Relaxed structures from a DFT study of these cases:
- bulk polar (Pca21) Hf0.5Zr0.5O2; ordered alloy, stress-free
- bulk fluorite-type CoSi2; stress-free
- a shorted capacitor of polar (Pca21) Hf0.5Zr0.5O2 (001) between Co-ended CoSi2(001) electrodes; 8 cation planes thick, ordered alloy, fluorite-type CoSi2 strained to fit the film, abrupt single-domain model

They can include metastable forms, forms that only their symmetry keeps from distorting, and reference structures, such as a clean host or a free molecule. Many lattices were held, and may come from another functional. Learned potentials proposed many of the starting structures, and made any amorphous part.

A periodic stack of film and electrode (16 Co, 16 Hf, 64 O, 24 Si and 16 Zr atoms), relaxed in r2SCAN+rVV10 with its third lattice vector free:
136
Lattice="5.2469 5.0351 0 -5.2438 5.0351 0 2.6389 2.4341 29.8846" pbc="T T T"
Hf -0.195 4.888 0.018
Hf 5.051 4.888 0.018
O 0.659 1.624 0.571
O -1.951 5.962 0.552
O 3.295 5.962 0.553
O 0.66 6.659 0.571
O -1.265 3.577 1.246
O -3.908 4.008 1.245
O 1.337 4.008 1.245
O -1.264 8.612 1.246
Hf 0.154 2.616 2.514
Zr -2.47 4.989 2.527
Zr 2.775 4.989 2.526
Hf 0.155 7.652 2.514
O -0.679 5.923 3.122
O 4.566 5.923 3.122
O -3.312 6.723 3.104
O 1.933 6.723 3.104
O -1.379 3.577 3.751
O 1.219 4.014 3.752
O -1.378 8.612 3.751
O 1.221 9.049 3.752
Hf -0.189 4.948 5.042
Hf 5.057 4.948 5.042
Zr 2.433 2.628 5.054
Zr 2.435 7.663 5.054
O 0.638 1.663 5.638
O -1.977 5.899 5.608
O 3.268 5.899 5.608
O 0.639 6.698 5.637
O -1.26 3.574 6.28
O 1.338 4.014 6.279
O -1.259 8.609 6.28
O 1.34 9.049 6.279
Hf 0.152 2.636 7.562
Zr -2.471 4.97 7.574
Zr 2.774 4.97 7.574
Hf 0.153 7.671 7.562
O -0.673 5.921 8.149
O 4.572 5.921 8.149
O -3.3 6.734 8.122
O 1.945 6.734 8.122
O -1.376 3.576 8.802
O 1.222 4.02 8.802
O -1.375 8.611 8.802
O 1.224 9.055 8.802
Zr 2.428 2.625 10.092
Hf -0.195 4.956 10.079
Hf 5.05 4.956 10.079
Zr 2.429 7.66 10.092
O 0.617 1.688 10.64
O -1.997 5.882 10.618
O 3.248 5.882 10.618
O 0.619 6.723 10.64
O -1.271 3.57 11.326
O 1.328 4.027 11.324
O -1.27 8.605 11.326
O 1.329 9.062 11.324
Hf 0.158 2.633 12.583
Zr -2.465 4.973 12.601
Zr 2.781 4.973 12.601
Hf 0.16 7.669 12.583
O -0.627 5.868 13.087
O 4.618 5.868 13.087
O -3.253 6.787 13.056
O 1.992 6.787 13.056
O 1.244 4.037 13.849
O -1.346 8.583 13.848
O 3.899 8.583 13.848
O 1.246 9.072 13.849
Zr 2.419 2.608 15.062
Hf -0.216 4.969 15.063
Hf 5.029 4.969 15.064
Zr 2.42 7.644 15.062
O -2.123 5.742 15.355
O 3.122 5.742 15.355
O 0.502 6.856 15.381
O 5.748 6.856 15.38
O 1.271 4.067 16.379
O -1.327 8.556 16.384
O 3.918 8.557 16.384
O 1.272 9.102 16.379
Zr 2.77 5.031 17.443
O -0.5 5.685 17.422
O 4.745 5.685 17.422
O -3.113 6.948 17.409
O 2.132 6.948 17.409
Hf 0.164 7.58 17.395
Hf 5.409 7.58 17.395
Zr 2.772 10.066 17.442
Co 2.468 2.531 19.173
Co -0.138 4.999 19.169
Co 5.108 5.001 19.169
Co 2.471 7.568 19.173
Si 1.165 3.767 20.518
Si 3.791 3.762 20.509
Si -1.469 6.282 20.515
Si 1.162 6.277 20.52
Si 3.777 6.283 20.516
Si 6.407 6.277 20.522
Si 1.167 8.802 20.518
Si 3.793 8.797 20.511
Co 2.482 5.041 21.934
Co -0.142 7.516 21.927
Co 5.104 7.516 21.929
Co 2.484 10.076 21.934
Si 1.166 3.763 23.276
Si 3.789 3.759 23.276
Si -1.454 6.282 23.328
Si 1.165 6.276 23.329
Si 3.791 6.281 23.329
Si 6.411 6.276 23.33
Si 1.167 8.798 23.275
Si 3.79 8.794 23.276
Co 2.475 2.569 24.735
Co -0.147 4.949 24.736
Co 5.099 4.948 24.737
Co 2.476 7.604 24.735
Si -1.465 6.27 25.939
Si 1.161 6.28 25.94
Si 3.78 6.27 25.939
Si 6.407 6.28 25.94
Si 1.158 3.751 26.278
Si 3.784 3.761 26.278
Si 1.159 8.786 26.279
Si 3.785 8.796 26.277
Co 2.457 5.229 27.476
Co -0.165 7.315 27.48
Co 5.081 7.316 27.479
Co 2.459 10.264 27.476
O 1.115 6.218 28.617
O 6.36 6.218 28.617
O -1.517 6.318 28.614
O 3.728 6.318 28.613
Zr 5.067 5.128 29.871
Zr 5.068 10.163 29.872
